Relaxed surfaces of SnNi3 (P63/mmc)

Miller indices refer to the conventional cell with roughly a = 5.2 Å, c = 4.2 Å. A slab's termination, or an adsorbate's site, needn't be the most stable one. Unless it was free, the lattice is the bulk crystal's, which may come from another functional.

A (10-10) slab (18 Ni and 6 Sn atoms), relaxed in r2SCAN:
24
Lattice="4.2069 0 0 0 5.2454 0 0 0 26.3937" pbc="T T F"
Sn 1.052 2.623 7.101
Ni 1.052 0 7.41
Ni 3.155 1.237 7.917
Ni 3.155 4.008 7.917
Ni 1.052 1.29 9.415
Ni 1.052 3.955 9.415
Ni 3.155 0 10.102
Sn 3.155 2.623 10.152
Sn 1.052 0 11.689
Ni 1.052 2.623 11.751
Ni 3.155 1.37 12.467
Ni 3.155 3.876 12.467
Ni 1.052 1.37 13.927
Ni 1.052 3.876 13.927
Ni 3.155 2.623 14.642
Sn 3.155 0 14.705
Sn 1.052 2.623 16.242
Ni 1.052 0 16.292
Ni 3.155 1.29 16.979
Ni 3.155 3.955 16.979
Ni 1.052 1.237 18.477
Ni 1.052 4.008 18.477
Ni 3.155 0 18.983
Sn 3.155 2.623 19.292

A (0001) slab (18 Ni and 6 Sn atoms), relaxed in r2SCAN:
24
Lattice="5.2454 0 0 -2.6227 4.5426 0 0 0 24.7973" pbc="T T F"
Sn 0 3.028 6.961
Ni 1.282 0.74 7.225
Ni 3.963 0.74 7.225
Ni 2.623 3.062 7.225
Ni 0 1.462 9.23
Ni -1.357 3.812 9.23
Ni 1.357 3.812 9.23
Sn 2.623 1.514 9.287
Sn 0 3.028 11.337
Ni 1.249 0.721 11.354
Ni 3.997 0.721 11.354
Ni 2.623 3.101 11.354
Ni 0 1.442 13.443
Ni -1.374 3.822 13.443
Ni 1.374 3.822 13.443
Sn 2.623 1.514 13.461
Sn 0 3.028 15.51
Ni 1.266 0.731 15.567
Ni 3.979 0.731 15.567
Ni 2.623 3.081 15.567
Ni 0 1.481 17.573
Ni -1.34 3.802 17.573
Ni 1.34 3.802 17.573
Sn 2.623 1.514 17.836

A (21-30) slab (36 Ni and 12 Sn atoms), relaxed in r2SCAN:
48
Lattice="4.2069 0 0 0 13.878 0 0 0 25.6022" pbc="T T F"
Ni 1.052 0.513 7.502
Ni 3.155 13.212 7.703
Sn 1.052 3.066 7.921
Ni 3.155 1.597 8.356
Ni 1.052 12.472 8.876
Ni 1.052 5.351 9.048
Sn 3.155 10.974 8.977
Ni 3.155 4.04 9.193
Sn 1.052 7.85 9.537
Ni 1.052 1.035 9.751
Ni 3.155 6.34 9.941
Ni 3.155 13.46 10.006
Ni 1.052 10.351 10.449
Ni 1.052 3.506 10.574
Ni 3.155 8.973 10.675
Sn 3.155 2.025 10.907
Ni 1.052 5.905 11.374
Sn 1.052 12.885 11.421
Ni 3.155 11.32 11.589
Ni 3.155 4.489 11.653
Ni 1.052 8.496 12.09
Ni 1.052 1.463 12.392
Sn 3.155 6.971 12.451
Ni 3.155 0.057 12.626
Ni 1.052 10.847 12.976
Sn 1.052 3.933 13.151
Ni 3.155 9.441 13.21
Ni 3.155 2.408 13.512
Ni 1.052 6.415 13.949
Ni 1.052 13.463 14.013
Ni 3.155 4.999 14.228
Sn 3.155 11.897 14.181
Sn 1.052 8.879 14.695
Ni 1.052 1.931 14.927
Ni 3.155 7.398 15.028
Ni 3.155 0.553 15.153
Ni 1.052 11.322 15.596
Ni 1.052 4.564 15.661
Ni 3.155 9.869 15.851
Sn 3.155 3.054 16.065
Ni 1.052 6.864 16.409
Ni 3.155 5.553 16.555
Sn 1.052 13.808 16.625
Ni 3.155 12.31 16.726
Ni 1.052 9.307 17.247
Sn 3.155 7.838 17.681
Ni 1.052 11.57 17.899
Ni 3.155 10.391 18.1

A (11-20) slab (24 Ni and 8 Sn atoms), relaxed in r2SCAN:
32
Lattice="4.2069 0 0 0 9.0853 0 0 0 24.6569" pbc="T T F"
Ni 3.155 3.948 7.446
Ni 1.052 5.137 7.446
Sn 3.155 1.548 8.326
Sn 1.052 7.537 8.326
Ni 1.052 3.034 8.484
Ni 3.155 6.051 8.484
Ni 1.052 0.695 9.676
Ni 3.155 8.39 9.676
Ni 3.155 3.812 9.769
Ni 1.052 5.274 9.769
Ni 3.155 1.434 10.965
Ni 1.052 7.651 10.965
Sn 1.052 2.995 11.06
Sn 3.155 6.09 11.06
Ni 1.052 0.711 12.243
Ni 3.155 8.374 12.243
Ni 3.155 3.832 12.414
Ni 1.052 5.254 12.414
Sn 3.155 1.547 13.597
Sn 1.052 7.538 13.597
Ni 1.052 3.108 13.692
Ni 3.155 5.977 13.692
Ni 1.052 0.731 14.888
Ni 3.155 8.354 14.888
Ni 3.155 3.848 14.981
Ni 1.052 5.238 14.981
Ni 3.155 1.509 16.173
Ni 1.052 7.577 16.173
Sn 1.052 2.994 16.331
Sn 3.155 6.091 16.331
Ni 1.052 0.594 17.211
Ni 3.155 8.491 17.211
